Relaxed crystal structures

Cs3Sn2Cl7 (I4/mmm), relaxed in r2SCAN+rVV10:
{"group": "I4/mmm", "cell": {"a": 5.518, "c": 28.041}, "sites": [["Cs", "2a", 0, 0, 0], ["Cs", "4e", 0, 0, 0.1806], ["Sn", "4e", 0, 0, 0.4], ["Cl", "2b", 0, 0, 0.5], ["Cl", "4e", 0, 0, 0.3013], ["Cl", "8g", 0, 0.5, 0.0958]]}

Na2Pd5AlI2Br2 (I4/mmm), relaxed in r2SCAN+rVV10:
{"group": "I4/mmm", "cell": {"a": 4.057, "c": 33.167}, "sites": [["Al", "2a", 0, 0, 0], ["Pd", "2b", 0, 0, 0.5], ["Pd", "8g", 0, 0.5, 0.0521], ["I", "4e", 0, 0, 0.3918], ["Na", "4e", 0, 0, 0.2902], ["Br", "4e", 0, 0, 0.2022]]}

Na2Pd5AlI2Cl2 (I4/mmm), relaxed in r2SCAN+rVV10:
{"group": "I4/mmm", "cell": {"a": 3.988, "c": 33.082}, "sites": [["Al", "2a", 0, 0, 0], ["Pd", "2b", 0, 0, 0.5], ["Pd", "8g", 0, 0.5, 0.0536], ["I", "4e", 0, 0, 0.3891], ["Na", "4e", 0, 0, 0.2885], ["Cl", "4e", 0, 0, 0.206]]}

Na2Pd5AlI2Cl2 (I4/mmm), relaxed in r2SCAN+rVV10:
{"group": "I4/mmm", "cell": {"a": 3.959, "c": 33.742}, "sites": [["Pd", "2a", 0, 0, 0], ["Al", "2b", 0, 0, 0.5], ["Pd", "8g", 0, 0.5, 0.054], ["I", "4e", 0, 0, 0.3865], ["Na", "4e", 0, 0, 0.2878], ["Cl", "4e", 0, 0, 0.2069]]}

Li2Pd5AlI4 (I4/mmm), relaxed in r2SCAN+rVV10:
{"group": "I4/mmm", "cell": {"a": 4.071, "c": 33.175}, "sites": [["Al", "2a", 0, 0, 0], ["Pd", "2b", 0, 0, 0.5], ["Pd", "8g", 0, 0.5, 0.0518], ["I", "4e", 0, 0, 0.3924], ["Li", "4e", 0, 0, 0.2859], ["I", "4e", 0, 0, 0.2006]]}

Na2Pd5AlI2Br2 (I4/mmm), relaxed in r2SCAN:
{"group": "I4/mmm", "cell": {"a": 4.095, "c": 33.893}, "sites": [["Al", "2a", 0, 0, 0], ["Pd", "2b", 0, 0, 0.5], ["Pd", "8g", 0, 0.5, 0.0504], ["I", "4e", 0, 0, 0.3949], ["Na", "4e", 0, 0, 0.2903], ["Br", "4e", 0, 0, 0.2034]]}

Na2Pd5SiI2Br2 (I4/mmm), relaxed in r2SCAN+rVV10:
{"group": "I4/mmm", "cell": {"a": 4.065, "c": 33.067}, "sites": [["Si", "2a", 0, 0, 0], ["Pd", "2b", 0, 0, 0.5], ["Pd", "8g", 0, 0.5, 0.0502], ["I", "4e", 0, 0, 0.3919], ["Na", "4e", 0, 0, 0.2903], ["Br", "4e", 0, 0, 0.2021]]}

Na2Pd5GeI2Br2 (I4/mmm), no spin, relaxed in r2SCAN+rVV10:
{"group": "I4/mmm", "cell": {"a": 4.081, "c": 33.12}, "sites": [["Ge", "2a", 0, 0, 0], ["Pd", "2b", 0, 0, 0.5], ["Pd", "8g", 0, 0.5, 0.0518], ["I", "4e", 0, 0, 0.3913], ["Na", "4e", 0, 0, 0.2901], ["Br", "4e", 0, 0, 0.2022]]}
